Relaxed surfaces of Rh2InSi (Pmmn)

Miller indices refer to the conventional cell with roughly a = 3.5 Å, b = 5.8 Å, c = 6.7 Å. A slab's termination, or an adsorbate's site, needn't be the most stable one. Unless it was free, the lattice is the bulk crystal's, which may come from another functional.

A (001) slab (4 In, 8 Rh and 4 Si atoms), relaxed in RPBE:
16
Lattice="3.5744 0 0 0 5.814 0 0 0 26.8483" pbc="T T F"
In 0.894 1.453 7.45
Rh 2.681 0.001 8.926
Rh 2.681 2.906 8.926
Si 0.894 4.36 9.394
Si 2.681 1.453 10.824
Rh 0.894 2.912 11.347
Rh 0.894 5.809 11.347
In 2.681 4.36 13.051
In 0.894 1.453 13.797
Rh 2.681 0.005 15.501
Rh 2.681 2.902 15.501
Si 0.894 4.36 16.024
Si 2.681 1.453 17.454
Rh 0.894 2.908 17.923
Rh 0.894 5.813 17.923
In 2.681 4.36 19.399

A (001) slab with CO2H added as an adsorbate (1 C, 1 H, 8 In, 2 O, 16 Rh and 8 Si atoms), relaxed in RPBE with the first 24 atoms held:
36
Lattice="3.5744 5.814 0 -3.5744 5.814 0 0 0 26.8483" pbc="T T F"
In 0.894 1.453 6.2
In 0.894 7.267 6.2
Rh -0.894 2.906 7.676
Rh -0.894 5.815 7.676
Rh 2.681 5.815 7.676
Rh -0.894 8.72 7.676
Si -2.681 4.36 8.144
Si 0.894 4.36 8.144
Si -0.894 1.453 9.574
Si -0.894 7.267 9.574
Rh 0.894 2.912 10.097
Rh -2.681 5.809 10.097
Rh 0.894 5.809 10.097
Rh 0.894 8.726 10.097
In -0.894 4.36 11.801
In 2.681 4.36 11.801
In 0.894 1.453 12.547
In 0.894 7.267 12.547
Rh -0.894 2.902 14.251
Rh -0.894 5.819 14.251
Rh 2.681 5.819 14.251
Rh -0.894 8.716 14.251
Si -2.681 4.36 14.774
Si 0.894 4.36 14.774
Si -0.891 1.506 16.246
Si -0.891 7.214 16.246
Rh 0.947 2.912 16.641
Rh 0.947 5.809 16.641
Rh -2.735 5.79 16.698
Rh 0.839 8.745 16.697
In -0.847 4.36 18.138
In 2.663 4.36 18.316
O 0.328 4.353 20.421
C 1.568 4.353 20.355
O 2.288 4.345 21.507
H 1.646 4.341 22.256

A (001) slab with CO2H added as an adsorbate (1 C, 1 H, 8 In, 2 O, 16 Rh and 8 Si atoms), relaxed in RPBE with the first 24 atoms held:
36
Lattice="3.5744 5.814 0 -3.5744 5.814 0 0 0 26.8483" pbc="T T F"
In 0.894 1.453 6.2
In 0.894 7.267 6.2
Rh -0.894 2.906 7.676
Rh -0.894 5.815 7.676
Rh 2.681 5.815 7.676
Rh -0.894 8.72 7.676
Si -2.681 4.36 8.144
Si 0.894 4.36 8.144
Si -0.894 1.453 9.574
Si -0.894 7.267 9.574
Rh 0.894 2.912 10.097
Rh -2.681 5.809 10.097
Rh 0.894 5.809 10.097
Rh 0.894 8.726 10.097
In -0.894 4.36 11.801
In 2.681 4.36 11.801
In 0.894 1.453 12.547
In 0.894 7.267 12.547
Rh -0.894 2.902 14.251
Rh -0.894 5.819 14.251
Rh 2.681 5.819 14.251
Rh -0.894 8.716 14.251
Si -2.681 4.36 14.774
Si 0.894 4.36 14.774
Si -0.86 7.264 16.15
Si 2.65 7.27 16.212
Rh -2.656 5.832 16.638
Rh 0.856 5.77 16.715
Rh 0.869 8.732 16.651
Rh 0.94 2.814 16.915
In 2.753 4.508 18.144
In -0.993 4.345 18.172
C 0.822 2.413 18.947
H -1.157 7.204 18.97
O -1.81 7.52 19.631
O -0.088 2.878 19.689

A (001) slab with CO2H added as an adsorbate (1 C, 1 H, 8 In, 2 O, 16 Rh and 8 Si atoms), relaxed in RPBE with the first 24 atoms held:
36
Lattice="3.5744 5.814 0 -3.5744 5.814 0 0 0 26.8483" pbc="T T F"
In 0.894 1.453 6.2
In 0.894 7.267 6.2
Rh -0.894 2.906 7.676
Rh -0.894 5.815 7.676
Rh 2.681 5.815 7.676
Rh -0.894 8.72 7.676
Si -2.681 4.36 8.144
Si 0.894 4.36 8.144
Si -0.894 1.453 9.574
Si -0.894 7.267 9.574
Rh 0.894 2.912 10.097
Rh -2.681 5.809 10.097
Rh 0.894 5.809 10.097
Rh 0.894 8.726 10.097
In -0.894 4.36 11.801
In 2.681 4.36 11.801
In 0.894 1.453 12.547
In 0.894 7.267 12.547
Rh -0.894 2.902 14.251
Rh -0.894 5.819 14.251
Rh 2.681 5.819 14.251
Rh -0.894 8.716 14.251
Si -2.681 4.36 14.774
Si 0.894 4.36 14.774
Si -0.894 1.453 16.238
Si -0.894 7.268 16.238
Rh -2.681 5.811 16.643
Rh 0.894 8.723 16.643
Rh 0.893 2.932 16.701
Rh 0.893 5.789 16.701
In -0.94 4.36 18.217
In -0.848 10.174 18.216
O -1.529 4.359 20.404
O -0.259 10.173 20.404
C 0.893 10.172 20.943
H 0.892 10.17 22.055
